Relaxed point defects in Zr10N5Sr2Bi2 (I-4m2)

Each is one defect in a periodic cell, named by the atoms that it adds and removes. Nearby atoms may have rearranged, and its site needn't be the most stable one. Unless it was free, the lattice is the bulk crystal's, which may come from another functional.

One interstitial He atom (Bi8HeN20Sr8Zr40), relaxed in r2SCAN with the lattice free:
77
Lattice="-9.0921 -0.0002 -0.0006 -9.0922 -9.0916 -0.0018 -20.4562 -15.9078 18.3018" pbc="T T T"
Zr -13.638 -6.818 0.141
Zr -9.092 -6.818 0.141
Zr -9.092 -2.273 0.144
Zr -4.546 -2.273 0.143
Zr -18.183 -9.092 2.245
Zr -13.64 -9.092 2.247
Zr -13.637 -4.546 2.247
Zr -9.092 -4.546 2.246
N -13.639 -6.819 2.364
N -9.093 -6.819 2.368
N -9.093 -2.273 2.369
N -4.547 -2.274 2.367
Zr -15.912 -6.818 2.489
Zr -11.366 -6.819 2.489
Zr -11.366 -2.272 2.494
Zr -6.82 -2.273 2.495
Zr -18.185 -11.365 4.571
Zr -13.639 -11.366 4.57
Zr -13.639 -6.819 4.569
Zr -9.093 -6.82 4.573
Zr -15.908 -9.088 4.744
Zr -11.371 -9.088 4.745
Zr -11.372 -4.55 4.746
Zr -6.816 -4.55 4.747
N -20.456 -11.365 4.84
N -15.913 -11.366 4.841
N -15.907 -6.819 4.838
N -11.37 -6.819 4.837
Bi -18.186 -13.666 6.966
Bi -22.731 -13.639 7.001
Bi -18.185 -9.065 6.966
Bi -13.639 -9.092 7.001
Sr -20.464 -11.365 7.576
Sr -15.907 -11.365 7.576
Sr -15.912 -6.82 7.609
Sr -11.367 -6.82 7.609
He -18.182 -11.365 9.101
Sr -22.729 -18.181 10.643
Sr -22.729 -13.634 10.644
Sr -27.274 -18.177 10.672
Sr -18.182 -13.638 10.673
Bi -25 -15.907 11.252
Bi -20.458 -15.908 11.252
Bi -20.48 -11.362 11.283
Bi -15.885 -11.362 11.284
N -27.276 -18.18 13.41
N -22.729 -18.176 13.416
N -22.729 -13.638 13.416
N -18.183 -13.634 13.411
Zr -29.552 -18.177 13.506
Zr -24.998 -18.177 13.508
Zr -24.998 -13.639 13.508
Zr -20.459 -13.64 13.509
Zr -31.82 -20.454 13.679
Zr -27.276 -20.453 13.681
Zr -27.275 -15.908 13.684
Zr -22.729 -15.907 13.685
Zr -31.82 -22.726 15.763
Zr -27.275 -22.726 15.759
Zr -27.274 -18.181 15.76
Zr -22.728 -18.181 15.764
N -31.821 -20.454 15.886
N -27.276 -20.454 15.886
N -27.275 -15.908 15.888
N -22.729 -15.908 15.89
Zr -29.548 -20.452 16.008
Zr -25.002 -20.453 16.007
Zr -25.002 -15.908 16.007
Zr -20.456 -15.907 16.008
Zr -31.821 -20.453 18.112
Zr -27.275 -20.453 18.11
Zr -27.275 -15.908 18.112
Zr -22.729 -15.908 18.114
N -29.547 -20.453 18.278
N -25.002 -20.453 18.278
N -25.002 -15.908 18.279
N -20.455 -15.908 18.279
